Relaxed surfaces of ZrRhCu2 (Pmmn)

Miller indices refer to the conventional cell with roughly a = 5.3 Å, b = 4.5 Å, c = 4.9 Å. A slab's termination, or an adsorbate's site, needn't be the most stable one. Unless it was free, the lattice is the bulk crystal's, which may come from another functional.

A (010) slab (8 Cu, 4 Rh and 4 Zr atoms), relaxed in r2SCAN:
16
Lattice="4.9471 0 0 0 5.1649 0 0 0 21.814" pbc="T T F"
Zr 1.845 2.582 7.535
Rh 1.747 0 7.575
Cu 4.279 1.228 7.567
Cu 4.279 3.937 7.567
Rh 3.32 2.582 9.743
Zr 3.147 0 9.79
Cu 0.705 1.307 9.765
Cu 0.705 3.858 9.765
Cu 4.242 1.275 12.049
Zr 1.8 2.582 12.024
Cu 4.242 3.89 12.049
Rh 1.627 0 12.071
Cu 0.668 1.355 14.247
Rh 3.2 2.582 14.239
Cu 0.668 3.81 14.247
Zr 3.102 0 14.279
